Relaxed surfaces of In2TeO6 (P321)

Miller indices refer to the conventional cell with roughly a = 8.8 Å, c = 4.8 Å. A slab's termination, or an adsorbate's site, needn't be the most stable one. Unless it was free, the lattice is the bulk crystal's, which may come from another functional.

A (10-10) slab (12 In, 36 O and 6 Te atoms), relaxed in r2SCAN+rVV10:
54
Lattice="4.7971 0 0 0 8.8571 0 0 0 29.0718" pbc="T T F"
O 1.281 4.639 7.028
O 1.294 7.766 7.064
O 1.662 1.535 7.172
In 0.234 6.119 7.868
Te 2.293 0.068 8.121
In 2.235 3.296 8.185
O 3.456 7.439 8.664
O 3.529 1.318 8.901
O 3.733 4.561 9.037
O 1.303 8.659 9.707
O 1.047 5.75 9.831
O 1.072 2.962 9.955
Te 4.775 4.377 10.643
In 2.468 7.018 10.646
In 4.774 1.156 10.682
O 3.724 2.938 11.334
O 3.711 5.659 11.594
O 3.534 8.598 11.66
O 1.024 4.507 12.254
O 1.361 1.293 12.372
O 1.372 7.394 12.497
In 2.392 3.095 12.945
Te 2.434 8.811 13.245
In 0.013 6.015 13.513
O 3.521 1.428 13.844
O 3.441 4.464 14.232
O 3.522 7.557 14.22
O 1.356 0.036 14.84
O 1.275 3.129 14.852
O 1.276 5.856 15.228
In 4.784 1.586 15.559
Te 2.363 4.383 15.827
In 2.405 7.523 16.127
O 3.425 2.966 16.574
O 3.436 5.721 16.7
O 3.773 0.079 16.818
O 1.263 4.169 17.412
O 1.086 1.23 17.478
O 1.073 7.367 17.738
In 2.329 2.589 18.426
In 0.023 5.584 18.39
Te 0.022 8.805 18.429
O 3.725 7.391 19.117
O 3.75 1.321 19.241
O 3.495 4.231 19.364
O 1.064 0.132 20.035
O 1.268 5.747 20.171
O 1.341 3.011 20.408
In 2.562 7.725 20.887
Te 2.504 4.496 20.951
In 4.563 1.691 21.204
O 3.135 5.964 21.9
O 3.516 0.211 22.043
O 3.504 3.337 22.008

A (11-20) slab (18 In, 54 O and 9 Te atoms), relaxed in r2SCAN+rVV10 with the first 27 atoms held:
81
Lattice="4.7971 0 0 0 15.3409 0 0 0 26.6616" pbc="T T F"
In 0 4.834 11.599
In 0 10.507 11.599
O 3.512 3.156 11.77
O 1.285 12.185 11.77
O 1.365 1.693 11.907
O 1.054 6.755 11.944
O 3.743 8.586 11.944
O 3.432 13.648 11.907
In 0 0 12.083
O 3.743 6.094 13.09
O 1.054 9.247 13.09
Te 2.438 2.557 13.236
O 1.365 4.14 13.153
Te 0 7.67 13.236
O 3.432 11.201 13.153
Te 2.359 12.784 13.236
O 3.512 0.988 13.45
O 1.285 14.353 13.45
O 3.512 3.527 14.488
In 2.399 5.417 14.537
In 2.399 9.924 14.537
O 1.285 11.814 14.488
O 1.365 1.837 14.649
O 3.432 13.504 14.649
O 1.054 7.009 14.675
O 3.743 8.332 14.675
In 2.399 0 15.063
O 1.406 4.531 7.212
O 3.391 10.81 7.212
O 3.979 1.159 7.363
O 3.53 6.101 7.429
O 1.267 9.24 7.429
O 0.818 14.182 7.363
In 0.276 2.912 7.642
In 4.521 12.429 7.642
In 0 7.67 7.856
Te 0 0 8.639
O 1.364 1.387 8.613
O 3.433 13.954 8.613
O 3.469 3.578 8.745
Te 2.439 5.177 8.687
Te 2.358 10.164 8.687
O 1.328 11.763 8.745
O 1.316 6.673 9.065
O 3.481 8.668 9.065
O 1.267 4.123 9.933
O 3.53 11.218 9.933
In 2.439 2.262 10.131
In 2.358 13.079 10.131
O 3.889 0.796 10.181
O 3.455 5.846 10.215
O 1.342 9.495 10.215
O 0.908 14.545 10.181
In 2.399 7.67 10.668
In 0.035 2.833 15.995
In 4.762 12.508 15.995
O 1.358 4.465 16.224
O 3.439 10.876 16.224
O 3.719 0.931 16.426
O 3.383 6.043 16.378
O 1.414 9.298 16.378
O 1.078 14.41 16.426
In 0 7.67 16.511
O 1.055 1.565 17.514
O 3.743 13.776 17.514
O 3.645 3.614 17.568
O 1.152 11.727 17.568
Te 2.387 5.079 17.749
Te 2.41 10.261 17.749
Te 0 0 17.757
O 1.158 6.58 17.923
O 3.639 8.761 17.923
In 2.576 2.224 18.725
In 2.222 13.117 18.725
O 1.518 3.955 19.02
O 3.279 11.385 19.02
O 3.732 0.672 19.19
O 3.368 5.926 19.196
O 1.429 9.415 19.196
O 1.065 14.669 19.19
In 2.399 7.67 19.252

A (11-20) slab (30 In, 90 O and 15 Te atoms), relaxed in r2SCAN+rVV10 with the first 54 atoms held:
135
Lattice="4.7971 0 0 0 15.3409 0 0 0 35.5187" pbc="T T F"
O 3.512 0.988 13.45
O 1.285 14.353 13.45
O 3.512 3.527 14.488
In 2.399 5.417 14.537
In 2.399 9.924 14.537
O 1.285 11.814 14.488
O 1.365 1.837 14.649
O 3.432 13.504 14.649
O 1.054 7.009 14.675
O 3.743 8.332 14.675
In 2.399 0 15.063
In 0 2.836 16.027
In 0 12.505 16.027
O 1.285 4.515 16.199
O 3.512 10.826 16.199
O 3.432 5.977 16.335
O 1.365 9.364 16.335
O 3.743 0.915 16.372
O 1.054 14.426 16.372
In 0 7.67 16.511
O 1.054 1.577 17.518
O 3.743 13.764 17.518
O 3.432 3.531 17.581
O 1.365 11.81 17.581
Te 0 0 17.665
Te 2.359 5.114 17.665
Te 2.438 10.227 17.665
O 1.285 6.683 17.879
O 3.512 8.658 17.879
O 1.285 4.144 18.916
O 3.512 11.197 18.916
In 2.399 2.253 18.965
In 2.399 13.088 18.965
O 3.743 0.662 19.103
O 3.432 5.833 19.077
O 1.365 9.508 19.077
O 1.054 14.679 19.103
In 2.399 7.67 19.492
In 0 4.834 20.456
In 0 10.507 20.456
O 3.512 3.156 20.627
O 1.285 12.185 20.627
O 1.365 1.693 20.764
O 1.054 6.755 20.801
O 3.743 8.586 20.801
O 3.432 13.648 20.764
In 0 0 20.94
O 3.743 6.094 21.947
O 1.054 9.247 21.947
O 1.365 4.14 22.01
O 3.432 11.201 22.01
Te 2.438 2.557 22.093
Te 0 7.67 22.093
Te 2.359 12.784 22.093
O 1.42 4.535 7.169
O 3.377 10.806 7.169
O 3.993 1.166 7.314
O 0.804 14.175 7.314
O 3.539 6.108 7.378
O 1.258 9.233 7.378
In 0.297 2.913 7.615
In 4.5 12.428 7.615
In 0 7.67 7.833
Te 0 0 8.588
O 1.373 1.384 8.591
Te 2.455 5.186 8.638
Te 2.342 10.155 8.638
O 3.424 13.957 8.591
O 3.485 3.585 8.71
O 1.312 11.756 8.71
O 1.325 6.672 9.035
O 3.472 8.669 9.035
O 1.281 4.118 9.874
O 3.516 11.223 9.874
O 3.898 0.809 10.129
In 2.453 2.276 10.115
In 2.344 13.065 10.115
O 0.899 14.532 10.129
O 3.467 5.856 10.167
O 1.33 9.485 10.167
In 2.399 7.67 10.661
In 0.042 4.832 11.51
In 4.755 10.509 11.51
O 3.53 3.18 11.762
O 1.267 12.161 11.762
O 1.375 1.685 11.876
O 1.055 6.734 11.926
O 3.742 8.607 11.926
O 3.422 13.656 11.876
In 0 0 11.988
O 1.356 4.146 13.122
O 3.725 6.098 13.053
O 1.072 9.243 13.053
O 3.441 11.195 13.122
Te 2.44 2.557 13.229
Te 0 7.67 13.226
Te 2.357 12.784 13.229
O 3.523 0.983 22.337
O 1.274 14.358 22.337
O 3.527 3.534 23.346
O 1.27 11.807 23.346
O 1.361 1.818 23.513
In 2.42 5.418 23.45
O 1.055 6.998 23.548
O 3.742 8.343 23.548
In 2.377 9.923 23.45
O 3.436 13.523 23.513
In 2.399 0 23.978
In 0.038 2.828 24.859
In 4.759 12.513 24.859
O 1.366 4.456 25.112
O 3.431 10.885 25.112
O 3.719 0.939 25.323
O 3.389 6.044 25.276
O 1.408 9.297 25.276
O 1.078 14.402 25.323
In 0 7.67 25.381
O 1.06 1.56 26.391
O 3.65 3.614 26.447
O 1.147 11.727 26.447
O 3.737 13.781 26.391
Te 0 0 26.649
Te 2.389 5.075 26.642
Te 2.408 10.266 26.642
O 1.159 6.578 26.803
O 3.638 8.763 26.803
In 2.581 2.221 27.602
In 2.217 13.12 27.602
O 1.522 3.949 27.91
O 3.275 11.392 27.91
O 3.733 0.671 28.082
O 3.366 5.924 28.088
In 2.399 7.67 28.131
O 1.431 9.417 28.088
O 1.064 14.67 28.082
